Relaxed structures from a DFT study of these cases:
- MoO2Cl2 adsorbed on a full inhibitor layer of butanethiol (bound by BuSH → C4H9S* + ½ H2; 6.1 per nm²) on bare Cu(111)
- the reaction [C4H9S]* + MoO2Cl2 → Cl* + [C4H9S]MoO2Cl at a full inhibitor layer of butanethiol (bound by BuSH → C4H9S* + ½ H2; 6.1 per nm²) on bare Cu(111)
- MoO2Cl2 adsorbed on a full inhibitor layer of butanethiol (bound by BuSH → C4H9S* + ½ H2; 6.1 per nm²), less one molecule per cell, on bare Cu(111)
- the reaction MoO2Cl2 → MoO2Cl* + Cl* at a full inhibitor layer of butanethiol (bound by BuSH → C4H9S* + ½ H2; 6.1 per nm²), less one molecule per cell, on bare Cu(111)
- the reaction [C4H9S]* + MoO2Cl2 → Cl* + [C4H9S]MoO2Cl at a full inhibitor layer of butanethiol (bound by BuSH → C4H9S* + ½ H2; 6.1 per nm²), less one molecule per cell, on bare Cu(111)

They can include metastable forms and reference structures, such as a clean host or a free molecule. Learned potentials proposed many of the starting structures, and made any amorphous part.

A slab (C36Cl2Cu108H81MoO2S9), relaxed in r2SCAN+rVV10 with the first 54 atoms held:
239
Lattice="13.0813 0 0 -6.5407 11.3288 0 0 0 32.5" pbc="T T F"
Cu 2.907 0 6
Cu 7.267 0 6
Cu 11.628 0 6
Cu 0.727 1.259 6
Cu 5.087 1.259 6
Cu 9.448 1.259 6
Cu -1.454 2.518 6
Cu 2.907 2.518 6
Cu 7.267 2.518 6
Cu 0.727 3.776 6
Cu 5.087 3.776 6
Cu 9.448 3.776 6
Cu -1.454 5.035 6
Cu 2.907 5.035 6
Cu 7.267 5.035 6
Cu -3.634 6.294 6
Cu 0.727 6.294 6
Cu 5.087 6.294 6
Cu -1.454 7.553 6
Cu 2.907 7.553 6
Cu 7.267 7.553 6
Cu -3.634 8.811 6
Cu 0.727 8.811 6
Cu 5.087 8.811 6
Cu -5.814 10.07 6
Cu -1.453 10.07 6
Cu 2.907 10.07 6
Cu 1.454 0 8.056
Cu 5.814 0 8.056
Cu 10.174 0 8.056
Cu -0.727 1.259 8.056
Cu 3.634 1.259 8.056
Cu 7.994 1.259 8.056
Cu 1.454 2.518 8.056
Cu 5.814 2.518 8.056
Cu 10.174 2.518 8.056
Cu -0.727 3.776 8.056
Cu 3.634 3.776 8.056
Cu 7.994 3.776 8.056
Cu -2.907 5.035 8.056
Cu 1.454 5.035 8.056
Cu 5.814 5.035 8.056
Cu -0.727 6.294 8.056
Cu 3.634 6.294 8.056
Cu 7.994 6.294 8.056
Cu -2.907 7.553 8.056
Cu 1.454 7.553 8.056
Cu 5.814 7.553 8.056
Cu -5.087 8.811 8.056
Cu -0.727 8.811 8.056
Cu 3.634 8.811 8.056
Cu -2.907 10.07 8.056
Cu 1.454 10.07 8.056
Cu 5.814 10.07 8.056
Cu 6.53 1.24 10.113
Cu 10.881 1.252 10.141
Cu -0.01 2.512 10.106
Cu 4.344 2.511 10.088
Cu 8.721 2.536 10.132
Cu 6.505 3.745 10.084
Cu 2.159 3.76 10.103
Cu -0.004 5.019 10.091
Cu 4.337 5.022 10.087
Cu 8.754 5.012 10.086
Cu -2.159 6.307 10.112
Cu 2.175 6.286 10.129
Cu 6.554 6.292 10.074
Cu 0.003 7.52 10.121
Cu 4.359 7.525 10.071
Cu 8.714 7.545 10.106
Cu -2.187 8.786 10.105
Cu 2.182 8.802 10.106
Cu 6.534 8.771 10.143
Cu -4.361 10.083 10.122
Cu -0.01 10.059 10.099
Cu 4.358 10.066 10.08
Cu -2.203 11.319 10.129
Cu 2.175 11.322 10.101
Cu 6.528 11.304 10.077
Cu 2.164 1.218 10.155
Cu 10.891 3.756 10.163
Cu 7.313 4.98 11.995
Cu 0.689 1.231 12.139
Cu 5.104 1.262 12.133
Cu 2.836 2.514 12.101
Cu 7.239 2.548 12.124
Cu -1.428 5.052 12.105
Cu -3.61 6.271 12.098
Cu 5.17 6.285 12.064
Cu 2.935 7.456 12.147
Cu 0.803 8.745 12.11
Cu -3.632 8.794 12.101
Cu 5.056 8.771 12.128
Cu 7.169 10.046 12.103
Cu -1.51 10.073 12.11
Cu 2.915 10.136 12.118
Cu 0.69 11.227 12.144
Cu 5.063 11.262 12.131
Cu 9.435 1.288 12.176
Cu -1.465 2.555 12.206
Cu 0.712 3.732 12.177
Cu 5.029 3.776 12.17
Cu 2.865 4.965 12.167
Cu 0.756 6.274 12.19
Cu -1.411 7.583 12.239
Cu 7.277 7.521 12.292
Cu 9.539 3.803 12.38
Cu -3.645 11.325 12.425
S 7.901 1.113 13.867
S 12.29 1.169 13.912
O 7.132 4.391 13.876
S 4.28 5.358 13.888
S 3.479 8.828 13.872
S -0.335 9.19 13.949
S -4.534 9.792 13.877
S 3.848 1.533 13.955
S 0.337 4.99 14.01
Cl -2.566 6.721 14.235
O 7.309 7.132 14.283
Mo 8.245 5.642 14.416
S 9.674 3.569 14.791
H 5.622 3.728 15.051
H 5.35 7.89 15.059
H 1.155 0.557 15.189
H 2.172 4.068 15.218
C 4.718 8.76 15.241
H 5.334 9.659 15.153
H 9.759 0.546 15.272
H 2.176 5.832 15.298
H 1.96 10.615 15.262
H 5.106 0.071 15.391
C 8.685 0.358 15.361
C 0.336 1.255 15.375
H 0.74 2.27 15.377
C 4.802 4.371 15.352
C 1.551 4.943 15.404
H -0.381 7.256 15.397
H 1.194 8.08 15.4
H -3.227 8.554 15.432
C 4.723 1.087 15.523
C 0.112 8.226 15.465
C -3.781 9.483 15.527
H 5.583 1.755 15.564
H 3.947 3.748 15.602
H -3.072 10.293 15.668
H -1.257 3.435 15.798
C -2.163 3.984 16.047
H -1.935 5.048 15.994
H 5.996 5.936 16.223
C 5.196 5.254 16.516
H 7.636 8.541 16.479
C -0.447 0.939 16.638
C 8.111 0.936 16.638
H 11.726 1.541 16.647
H 8.224 2.024 16.62
H 3.332 7.798 16.558
C 3.985 8.679 16.567
H 5.757 11.227 16.602
H 2.989 0.571 16.703
H 7.041 0.73 16.684
C -0.283 8.977 16.724
H -1.357 9.186 16.704
C -4.78 9.388 16.658
H 3.328 9.545 16.675
H 0.224 9.947 16.744
H -5.4 10.284 16.704
C 3.847 1.244 16.753
H 3.423 2.254 16.782
C 0.922 4.877 16.782
H 4.347 5.875 16.811
Cl 8.58 6.102 16.753
H 0.41 3.923 16.916
H 0.158 5.649 16.891
C 10.366 3.623 17.43
H 6.565 3.862 17.406
H 9.299 3.845 17.452
H 10.454 2.549 17.609
H 5.59 7.74 17.648
H 2.778 4.304 17.708
C 5.652 4.398 17.694
H 2.464 6.023 17.731
H 9.866 0.456 17.801
C 4.93 8.604 17.76
H 5.586 9.479 17.757
C 8.777 0.365 17.889
C 0.335 1.182 17.928
H 0.746 2.197 17.923
H 4.893 3.635 17.889
C 1.987 5.046 17.864
H -3.359 8.337 17.871
H 1.201 0.517 17.966
C 4.635 0.994 18.038
H 5.524 1.628 18.034
H -0.51 7.256 17.985
H 1.113 7.927 17.986
C 0.05 8.197 17.992
C -4.028 9.197 17.976
H 2.031 10.62 17.951
H -1.539 11.291 18.045
H -3.388 10.068 18.15
H -2.011 5.458 18.272
C -2.047 4.401 18.558
H -1.012 4.074 18.679
H 6.683 5.929 18.824
C 5.897 5.188 18.971
H 7.546 8.077 19.047
H 8.449 2.128 19.107
H 3.52 7.664 19.119
C 4.189 8.529 19.088
C -0.516 0.978 19.175
C 8.3 1.048 19.164
H 11.738 1.689 19.21
C -4.935 8.979 19.178
H 5.594 11.302 19.2
H 7.234 0.872 19.329
C 3.828 1.269 19.301
H 3.451 2.296 19.307
C 1.469 4.936 19.291
H 4.99 5.711 19.286
C -0.28 8.96 19.268
H -1.346 9.197 19.318
H 3.578 9.421 19.252
H -5.62 9.818 19.322
H 0.273 9.9 19.323
H 2.966 0.603 19.384
H 1.063 3.942 19.496
H 0.676 5.662 19.484
H 6.204 4.53 19.788
H 9.264 4.625 19.778
C 10.293 4.27 19.881
H 4.884 8.439 19.926
H 8.837 0.679 20.041
H 2.272 5.116 20.009
H 0.076 1.109 20.084
H -4.352 8.864 20.094
H 4.44 1.133 20.195
H 10.254 3.232 20.221
H -0.028 8.375 20.155
H -2.307 4.857 20.666

A slab (C36Cl2Cu108H81MoO2S9), relaxed in r2SCAN+rVV10 with the first 54 atoms held:
239
Lattice="13.0813 0 0 -6.5407 11.3288 0 0 0 32.5" pbc="T T F"
Cu 2.907 0 6
Cu 7.267 0 6
Cu 11.628 0 6
Cu 0.727 1.259 6
Cu 5.087 1.259 6
Cu 9.448 1.259 6
Cu -1.454 2.518 6
Cu 2.907 2.518 6
Cu 7.267 2.518 6
Cu 0.727 3.776 6
Cu 5.087 3.776 6
Cu 9.448 3.776 6
Cu -1.454 5.035 6
Cu 2.907 5.035 6
Cu 7.267 5.035 6
Cu -3.634 6.294 6
Cu 0.727 6.294 6
Cu 5.087 6.294 6
Cu -1.454 7.553 6
Cu 2.907 7.553 6
Cu 7.267 7.553 6
Cu -3.634 8.811 6
Cu 0.727 8.811 6
Cu 5.087 8.811 6
Cu -5.814 10.07 6
Cu -1.453 10.07 6
Cu 2.907 10.07 6
Cu 1.454 0 8.056
Cu 5.814 0 8.056
Cu 10.174 0 8.056
Cu -0.727 1.259 8.056
Cu 3.634 1.259 8.056
Cu 7.994 1.259 8.056
Cu 1.454 2.518 8.056
Cu 5.814 2.518 8.056
Cu 10.174 2.518 8.056
Cu -0.727 3.776 8.056
Cu 3.634 3.776 8.056
Cu 7.994 3.776 8.056
Cu -2.907 5.035 8.056
Cu 1.454 5.035 8.056
Cu 5.814 5.035 8.056
Cu -0.727 6.294 8.056
Cu 3.634 6.294 8.056
Cu 7.994 6.294 8.056
Cu -2.907 7.553 8.056
Cu 1.454 7.553 8.056
Cu 5.814 7.553 8.056
Cu -5.087 8.811 8.056
Cu -0.727 8.811 8.056
Cu 3.634 8.811 8.056
Cu -2.907 10.07 8.056
Cu 1.454 10.07 8.056
Cu 5.814 10.07 8.056
Cu 2.169 1.246 10.138
Cu 10.895 1.242 10.118
Cu 6.535 1.274 10.147
Cu -0.001 2.504 10.088
Cu 4.352 2.506 10.072
Cu 8.723 2.497 10.132
Cu 2.181 3.758 10.13
Cu 6.569 3.767 10.081
Cu 10.906 3.762 10.128
Cu -0.029 5.018 10.111
Cu 4.33 5.028 10.136
Cu 8.729 5.032 10.087
Cu -2.163 6.277 10.111
Cu 2.174 6.259 10.097
Cu -0.004 7.549 10.062
Cu 4.36 7.515 10.098
Cu 8.706 7.524 10.086
Cu -2.191 8.797 10.107
Cu 2.183 8.816 10.137
Cu 6.536 8.789 10.11
Cu -4.366 10.067 10.07
Cu -0.009 10.067 10.07
Cu 4.352 10.056 10.145
Cu -2.182 11.308 10.09
Cu 2.187 11.301 10.126
Cu 6.523 11.315 10.091
Cu 6.511 6.287 10.155
Cu 5.187 3.714 12.023
Cu 5.069 1.246 12.147
Cu 11.621 2.527 12.139
Cu 0.692 3.71 12.12
Cu 7.333 5.02 12.118
Cu -3.582 6.318 12.094
Cu 0.694 6.349 12.061
Cu -1.44 7.503 12.133
Cu 2.856 7.503 12.089
Cu 5.132 8.749 12.121
Cu -3.614 8.772 12.099
Cu 0.719 8.816 12.126
Cu -5.831 10.104 12.083
Cu -1.463 10.085 12.133
Cu -3.643 11.216 12.133
Cu 0.641 11.309 12.091
Cu 0.743 1.247 12.155
Cu 9.5 1.269 12.166
Cu 2.918 2.535 12.164
Cu 9.462 3.766 12.164
Cu 7.282 7.497 12.198
Cu 5.101 11.265 12.192
Cu 7.309 2.506 12.265
Cu -1.451 5.003 12.272
Cu 2.784 5.039 12.307
Cu 5.017 6.223 12.29
Cu 2.947 9.994 12.332
S 8.589 0.077 13.823
S 3.551 1.089 13.894
S 4.29 4.508 13.872
S 0.932 4.978 13.929
S -0.76 8.742 13.905
S -4.989 8.971 13.867
S -0.652 1.158 13.952
S 3.996 8.347 13.979
S -2.83 5.361 14.142
O 7.027 2.68 14.243
Cl 7.181 5.91 14.238
Mo 8.421 3.659 14.692
H -3.282 7.857 15.12
H 5.298 0.038 15.171
O 9.706 2.692 15.225
H 0.888 7.541 15.187
H 1.203 9.283 15.174
C 4.689 0.931 15.341
H 5.342 1.804 15.303
H 2.258 3.542 15.316
H -0.921 6.037 15.309
C 0.429 8.527 15.307
H -5.925 10.926 15.27
C 0.348 0.644 15.429
H 1.27 1.225 15.388
H 5.163 6.076 15.445
C -3.913 8.717 15.353
H -3.279 9.605 15.401
H 10.165 0.605 15.478
H 0.523 3.26 15.516
C 1.295 4.03 15.487
H -1.236 4.308 15.508
C 4.35 5.359 15.485
H 3.409 5.904 15.532
H 5.864 8.103 15.465
C 4.96 8.709 15.531
H 5.252 9.758 15.452
C 2.732 11.314 15.517
C -1.676 5.301 15.578
H 3.017 10.275 15.636
H 7.841 1.379 16.343
H 5.461 3.811 16.443
C 8.324 0.437 16.609
C 3.896 0.864 16.632
C 4.563 4.398 16.638
H 7.894 7.515 16.592
H -1.135 7.947 16.637
C -4.715 8.503 16.624
C -0.318 8.671 16.618
H -3.282 11.303 16.639
C -0.413 0.87 16.722
H 3.213 1.718 16.68
H 3.735 3.694 16.709
H 2.056 5.626 16.736
H 7.557 9.236 16.683
H -0.801 9.653 16.655
H 0.981 11.033 16.733
H 11.785 0.227 16.753
H -0.799 1.896 16.754
C 1.265 4.874 16.752
H 0.331 5.434 16.802
H 3.85 7.392 16.821
C 4.183 8.428 16.806
H 3.272 9.028 16.848
Cl 7.823 4.393 16.878
H -3.265 5.949 16.914
C -2.253 5.546 16.972
H 10.256 3.523 17.421
H -1.644 6.316 17.458
H 5.509 0.043 17.799
H 9.843 1.396 17.771
H 5.415 1.783 17.833
H 5.526 5.899 17.817
H 1.092 7.528 17.782
H -2.995 7.934 17.782
C 9.094 0.612 17.917
C 4.803 0.877 17.858
H 1.345 1.226 17.91
H -1.209 3.949 17.938
C -2.236 4.319 17.876
C 4.729 5.16 17.95
C 0.563 8.484 17.851
C -3.837 8.62 17.869
H 1.338 9.256 17.866
H -3.401 9.622 17.905
H -5.732 10.899 17.935
C 0.449 0.604 17.954
H 0.63 3.251 18.007
C 1.38 4.045 18.03
H 5.407 9.73 18.001
H 2.348 3.54 18.071
H 5.894 8.054 18.053
C 5.019 8.709 18.051
H 3.114 11.024 18.137
H 3.814 5.725 18.153
H 7.671 1.902 18.909
H 5.989 3.747 18.999
C 8.205 0.968 19.099
H 8.057 7.33 19.142
C -0.234 8.542 19.149
C 4.04 0.8 19.174
C 5.055 4.29 19.153
H 9.289 4.956 19.235
H -0.975 7.74 19.195
C -4.583 8.33 19.164
H -0.773 9.489 19.239
H 7.462 0.188 19.288
H 11.904 0.222 19.345
C -0.299 0.866 19.255
H 3.304 1.604 19.255
H -0.652 1.9 19.305
H 4.268 3.559 19.346
C 10.329 4.627 19.273
C 1.187 4.885 19.285
H 0.207 5.37 19.282
C 4.238 8.526 19.346
H 7.691 9.047 19.333
H -3.044 11.186 19.27
H 1.942 5.672 19.358
H 3.862 7.505 19.441
H 3.377 9.198 19.391
H -2.168 5.422 19.748
H 10.378 3.748 19.92
H 4.717 0.885 20.027
H 8.792 1.098 20.011
H -3.91 8.378 20.023
H 0.418 8.443 20.019
H 0.339 0.687 20.123
H 5.167 4.898 20.053
H 1.255 4.275 20.188
H 4.865 8.731 20.216

A slab (C32ClCu108H72S8), relaxed in r2SCAN+rVV10 with the first 54 atoms held:
221
Lattice="13.0813 0 0 -6.5407 11.3288 0 0 0 32.5" pbc="T T F"
Cu 2.907 0 6
Cu 7.267 0 6
Cu 11.628 0 6
Cu 0.727 1.259 6
Cu 5.087 1.259 6
Cu 9.448 1.259 6
Cu -1.454 2.518 6
Cu 2.907 2.518 6
Cu 7.267 2.518 6
Cu 0.727 3.776 6
Cu 5.087 3.776 6
Cu 9.448 3.776 6
Cu -1.454 5.035 6
Cu 2.907 5.035 6
Cu 7.267 5.035 6
Cu -3.634 6.294 6
Cu 0.727 6.294 6
Cu 5.087 6.294 6
Cu -1.454 7.553 6
Cu 2.907 7.553 6
Cu 7.267 7.553 6
Cu -3.634 8.811 6
Cu 0.727 8.811 6
Cu 5.087 8.811 6
Cu -5.814 10.07 6
Cu -1.453 10.07 6
Cu 2.907 10.07 6
Cu 1.454 0 8.056
Cu 5.814 0 8.056
Cu 10.174 0 8.056
Cu -0.727 1.259 8.056
Cu 3.634 1.259 8.056
Cu 7.994 1.259 8.056
Cu 1.454 2.518 8.056
Cu 5.814 2.518 8.056
Cu 10.174 2.518 8.056
Cu -0.727 3.776 8.056
Cu 3.634 3.776 8.056
Cu 7.994 3.776 8.056
Cu -2.907 5.035 8.056
Cu 1.454 5.035 8.056
Cu 5.814 5.035 8.056
Cu -0.727 6.294 8.056
Cu 3.634 6.294 8.056
Cu 7.994 6.294 8.056
Cu -2.907 7.553 8.056
Cu 1.454 7.553 8.056
Cu 5.814 7.553 8.056
Cu -5.087 8.811 8.056
Cu -0.727 8.811 8.056
Cu 3.634 8.811 8.056
Cu -2.907 10.07 8.056
Cu 1.454 10.07 8.056
Cu 5.814 10.07 8.056
Cu 2.165 1.249 10.128
Cu 6.524 1.245 10.132
Cu 10.89 1.241 10.137
Cu -0.007 2.518 10.088
Cu 4.357 2.522 10.094
Cu 8.716 2.512 10.087
Cu 2.171 3.771 10.13
Cu 6.541 3.755 10.12
Cu 10.892 3.763 10.12
Cu -0.018 5.036 10.079
Cu 4.346 5.018 10.08
Cu 8.706 5.021 10.088
Cu -2.189 6.283 10.135
Cu 2.171 6.296 10.112
Cu 6.528 6.282 10.131
Cu -0.005 7.532 10.09
Cu 4.361 7.527 10.094
Cu 8.713 7.525 10.088
Cu -2.193 8.805 10.118
Cu 2.174 8.809 10.128
Cu 6.529 8.805 10.13
Cu -4.364 10.065 10.094
Cu 0.001 10.069 10.085
Cu 4.365 10.067 10.111
Cu -2.186 11.319 10.086
Cu 2.183 11.311 10.102
Cu 6.541 11.318 10.11
Cu 5.065 1.274 12.142
Cu -1.468 2.55 12.145
Cu 0.715 3.802 12.133
Cu 9.455 3.758 12.136
Cu 2.904 5.052 12.146
Cu 9.457 6.273 12.142
Cu -1.472 7.492 12.148
Cu 2.901 7.507 12.14
Cu -3.647 8.77 12.13
Cu 0.716 8.79 12.125
Cu -5.818 10.114 12.143
Cu -1.462 10.131 12.108
Cu -3.644 11.253 12.131
Cu 0.721 11.263 12.141
Cu 0.731 1.293 12.157
Cu 9.444 1.269 12.151
Cu 7.267 2.545 12.153
Cu 2.892 2.586 12.155
Cu 5.143 3.758 12.152
Cu -1.454 4.991 12.167
Cu 7.283 5.017 12.152
Cu 0.77 6.289 12.156
Cu 5.072 6.251 12.166
Cu 7.239 7.473 12.151
Cu 5.09 8.771 12.15
Cu 2.903 10.115 12.157
Cu 5.088 11.274 12.176
S 3.507 1.178 13.892
S 7.911 1.225 13.906
S 12.341 1.217 13.93
S 7.917 8.766 13.89
S -0.839 8.859 13.865
S 3.6 8.868 13.909
S 4.41 4.831 13.984
S -0.145 5.394 14.003
Cl 8.835 5.011 14.095
H 1.598 3.762 14.577
H 6.254 6.235 14.75
H 5.324 0.182 15.122
C 0.847 4.33 15.136
H 0.985 7.923 15.111
H 9.755 0.419 15.226
H -3.513 7.619 15.202
H -3.269 9.374 15.24
C 4.665 1.03 15.326
H 1.181 1.544 15.348
H 5.262 1.944 15.324
H 9.588 2.182 15.336
C 5.466 5.669 15.253
H 5.515 8.47 15.312
C -4.015 8.581 15.329
C 0.327 8.774 15.293
H 0.924 9.689 15.26
H 5.078 10.177 15.27
H -5.882 11.188 15.334
C 0.311 0.892 15.424
C 9.043 1.235 15.372
C 4.68 9.167 15.38
H 0.14 3.631 15.584
H 6.675 3.95 15.671
H 2.169 5.923 15.678
H 4.801 6.372 15.762
C 6.053 4.663 16.225
C 1.511 5.205 16.184
H -1.037 7.702 16.547
H 7.678 0.14 16.614
C 3.889 0.864 16.62
C 8.238 1.081 16.649
H 3.067 3.807 16.613
H 7.468 7.939 16.603
H 3.339 8.036 16.618
C -0.451 8.627 16.585
C -4.789 8.655 16.63
H -3.225 11.258 16.593
H 11.734 0.47 16.723
C -0.481 1.137 16.694
H 3.153 1.668 16.703
H 7.487 1.875 16.702
H -0.894 2.153 16.682
H 5.246 4.092 16.699
H 0.745 5.786 16.712
C 3.881 8.988 16.657
H -1.174 9.446 16.67
H -5.249 9.644 16.727
H 3.11 9.764 16.716
H 7.737 5.851 16.807
C 2.323 4.381 17.175
C 6.888 5.361 17.293
H 1.664 3.652 17.661
H -3.434 7.398 17.729
H 1.183 7.805 17.719
H 5.526 0.075 17.783
H 9.864 0.318 17.832
C 4.792 0.886 17.849
H 5.373 1.815 17.849
H 3.688 5.955 17.778
H 6.286 6.153 17.754
C -3.911 8.378 17.846
C 0.458 8.62 17.81
H 1.048 9.542 17.826
C 9.111 1.109 17.901
H 1.229 1.61 17.907
H 9.673 2.05 17.932
H 8.056 3.664 17.944
H 5.469 8.187 17.857
C 4.761 9.021 17.902
H -3.094 9.107 17.876
H 5.375 9.928 17.896
C 0.361 0.947 17.952
H -5.772 11.259 17.971
C 3.013 5.227 18.236
C 7.396 4.42 18.373
H 2.283 5.781 18.832
H 6.568 3.904 18.866
H 3.605 4.613 18.92
H 7.96 4.956 19.139
H -0.898 7.561 19.132
C -0.313 8.485 19.116
C 4.009 0.773 19.15
C 8.312 0.936 19.187
C -0.423 1.212 19.23
H -0.824 2.229 19.238
H 7.613 7.656 19.172
H 3.362 8.034 19.235
C -4.689 8.421 19.154
C 3.962 8.947 19.196
H -1.011 9.316 19.25
H -3.13 11.187 19.173
H 1.235 11.312 19.193
H 11.813 0.526 19.328
H 3.322 1.616 19.267
H 7.57 1.729 19.3
H -5.178 9.39 19.291
H 3.276 9.793 19.285
H 4.673 0.76 20.017
H -4.035 8.254 20.013
H 0.359 8.473 19.977
H 8.962 0.958 20.064
H 0.207 1.093 20.115
H 4.617 8.955 20.07

A molecule (C4ClH9MoO2S), relaxed in r2SCAN+rVV10:
18
C4ClH9MoO2S
C -0.797 -1.277 2.441
C -0.415 -1.384 0.971
C 0.443 -0.206 0.516
C 0.814 -0.325 -0.95
S 1.854 1.086 -1.524
H -1.411 -2.122 2.754
H 0.09 -1.254 3.076
H -1.364 -0.363 2.63
H -1.319 -1.428 0.356
H 0.126 -2.32 0.795
H -0.103 0.728 0.675
H 1.354 -0.151 1.119
H -0.073 -0.405 -1.582
H 1.427 -1.208 -1.142
Mo 0.184 2.455 -2.288
O 0.803 4.02 -2.321
O -1.088 2.357 -1.182
Cl -0.525 1.801 -4.342

A slab (C32Cl2Cu108H72MoO2S8), relaxed in r2SCAN+rVV10 with the first 54 atoms held:
225
Lattice="13.0813 0 0 -6.5407 11.3288 0 0 0 27.5" pbc="T T F"
Cu 2.907 0 6
Cu 7.267 0 6
Cu 11.628 0 6
Cu 0.727 1.259 6
Cu 5.087 1.259 6
Cu 9.448 1.259 6
Cu -1.454 2.518 6
Cu 2.907 2.518 6
Cu 7.267 2.518 6
Cu 0.727 3.776 6
Cu 5.087 3.776 6
Cu 9.448 3.776 6
Cu -1.454 5.035 6
Cu 2.907 5.035 6
Cu 7.267 5.035 6
Cu -3.634 6.294 6
Cu 0.727 6.294 6
Cu 5.087 6.294 6
Cu -1.454 7.553 6
Cu 2.907 7.553 6
Cu 7.267 7.553 6
Cu -3.634 8.811 6
Cu 0.727 8.811 6
Cu 5.087 8.811 6
Cu -5.814 10.07 6
Cu -1.453 10.07 6
Cu 2.907 10.07 6
Cu 1.454 0 8.055
Cu 5.814 0 8.055
Cu 10.174 0 8.055
Cu -0.727 1.259 8.055
Cu 3.634 1.259 8.055
Cu 7.994 1.259 8.055
Cu 1.454 2.518 8.055
Cu 5.814 2.518 8.055
Cu 10.174 2.518 8.055
Cu -0.727 3.776 8.055
Cu 3.634 3.776 8.055
Cu 7.994 3.776 8.055
Cu -2.907 5.035 8.055
Cu 1.454 5.035 8.055
Cu 5.814 5.035 8.055
Cu -0.727 6.294 8.055
Cu 3.634 6.294 8.055
Cu 7.994 6.294 8.055
Cu -2.907 7.553 8.055
Cu 1.454 7.553 8.055
Cu 5.814 7.553 8.055
Cu -5.087 8.811 8.055
Cu -0.727 8.811 8.055
Cu 3.634 8.811 8.055
Cu -2.907 10.07 8.055
Cu 1.454 10.07 8.055
Cu 5.814 10.07 8.055
Cu 6.531 1.236 10.112
Cu 10.87 1.23 10.118
Cu 2.178 1.261 10.119
Cu -0.014 2.523 10.072
Cu 4.357 2.529 10.117
Cu 8.723 2.506 10.096
Cu 10.896 3.749 10.095
Cu 2.178 3.755 10.102
Cu 6.527 3.757 10.091
Cu 4.36 5.03 10.091
Cu 8.728 5.024 10.093
Cu -2.179 6.29 10.098
Cu 2.162 6.293 10.101
Cu 6.532 6.307 10.099
Cu 0.011 7.516 10.121
Cu 4.362 7.526 10.114
Cu 8.722 7.536 10.096
Cu -2.189 8.799 10.134
Cu 2.17 8.815 10.146
Cu 6.546 8.812 10.108
Cu -4.363 10.069 10.087
Cu -0.007 10.052 10.091
Cu 4.35 10.06 10.099
Cu -2.18 11.317 10.091
Cu 2.184 11.297 10.112
Cu 6.531 11.325 10.131
Cu -0.018 5.026 10.161
Cu 0.726 1.295 12.13
Cu 5.119 1.285 12.139
Cu 11.548 2.445 12.104
Cu 7.251 2.602 12.113
Cu 2.914 5.032 12.091
Cu 7.292 5.05 12.06
Cu -3.638 6.348 12.144
Cu -1.445 7.48 12.146
Cu 2.902 7.529 12.101
Cu -3.634 8.812 12.14
Cu 5.114 8.8 12.097
Cu -1.465 10.148 12.143
Cu 0.741 11.248 12.116
Cu -3.654 11.283 12.111
Cu 9.391 1.241 12.179
Cu 2.931 2.593 12.206
Cu 9.437 3.731 12.152
Cu 0.77 3.769 12.156
Cu 5.128 3.795 12.182
Cu -1.504 4.995 12.166
Cu 5.114 6.291 12.195
Cu 7.257 7.5 12.157
Cu 0.719 8.783 12.161
Cu 2.933 10.02 12.237
Cu -5.814 10.141 12.162
Cu 5.106 11.292 12.194
Cu 0.72 6.228 12.263
S 3.639 1.175 13.857
S 7.763 1.409 13.883
S -0.187 2.597 13.856
S 7.937 8.806 13.893
S -0.829 8.867 13.873
S 9.941 5.115 13.95
S 4.911 5.021 14.124
S 4.068 10.86 14.121
O 0.805 5.868 14.231
Cl 3.108 7.77 14.289
Mo 2.4 5.283 14.722
H 0.289 0.443 14.82
H 7.107 5.548 14.968
H 5.192 8.902 15.048
C 0.372 1.463 15.193
H 9.726 2.015 15.15
H -1.117 4.626 15.163
H -1.471 6.353 15.16
H -3.377 7.845 15.204
H -3.339 9.618 15.247
H 0.884 9.862 15.235
H 5.376 0.45 15.326
H 1.422 1.705 15.331
C 8.655 2.098 15.349
H 5.197 2.215 15.319
O 2.285 3.683 15.251
C -1.907 5.363 15.31
C -3.986 8.742 15.338
C 4.657 1.269 15.397
H 8.386 3.156 15.384
C 6.114 5.538 15.429
H 0.848 8.094 15.376
C 0.235 8.993 15.381
C 4.957 9.895 15.425
H 5.898 10.409 15.608
H 5.835 6.569 15.667
H 11.631 1.325 16.322
H 8.55 0.305 16.506
C -0.433 1.71 16.456
H 6.534 3.694 16.461
H 3.156 9.377 16.486
H 3.198 0.293 16.645
C 8.245 1.351 16.6
H -0.523 2.791 16.614
C -4.768 8.731 16.635
C -0.593 9.08 16.643
H -1.209 9.985 16.638
C 3.81 1.203 16.652
H 7.154 1.351 16.69
H 3.123 2.052 16.659
H 10.048 4.227 16.736
C 6.034 4.648 16.659
C -2.57 5.215 16.662
H 7.657 7.855 16.664
H -1.289 8.236 16.675
H -5.424 9.605 16.659
C 4.134 9.821 16.701
H -3.383 5.945 16.76
H 4.984 4.42 16.867
Cl 2.893 6.092 16.912
H 3.954 10.832 17.082
H 5.016 7.989 17.354
H 0.416 0.023 17.496
C 0.225 1.086 17.682
H 9.943 2.016 17.748
H -0.772 4.652 17.708
H -1.083 6.365 17.727
H 1.205 1.549 17.824
C -1.575 5.39 17.808
H 7.72 5.436 17.763
H -3.205 7.874 17.845
H 0.938 8.161 17.827
C 4.841 8.988 17.765
H -3.211 9.62 17.827
H 0.985 9.911 17.844
H 5.368 0.398 17.911
C 4.668 1.24 17.915
C 8.854 1.966 17.857
H 5.281 2.146 17.902
H 8.513 3.003 17.948
C 6.638 5.315 17.894
C -3.868 8.745 17.867
C 0.305 9.053 17.878
H 6.222 6.324 17.98
H 5.823 9.42 17.976
H 11.524 0.711 18.867
H 3.068 8.425 18.873
C -0.604 1.238 18.95
H 8.87 0.164 19.062
C 8.496 1.19 19.117
H 6.741 3.535 19.146
C 4.049 8.866 19.058
H 3.201 0.322 19.229
C 3.834 1.214 19.188
H 3.18 2.088 19.243
H -0.821 2.291 19.152
C 6.345 4.552 19.18
C -2.243 5.249 19.17
H 7.767 7.887 19.241
C -4.653 8.755 19.171
C -0.469 9.062 19.19
H -5.277 9.65 19.249
H 7.412 1.135 19.251
H 10.377 4.264 19.278
H 5.267 4.484 19.344
H -3.033 5.995 19.301
H -1.116 8.185 19.274
H -1.105 9.947 19.277
H 3.901 9.843 19.526
H -0.078 0.834 19.819
H 4.568 8.231 19.78
H 8.922 1.654 20.009
H 6.788 5.049 20.046
H -1.526 5.376 19.984
H -3.984 8.741 20.034
H 0.211 9.057 20.045
H 4.467 1.215 20.078
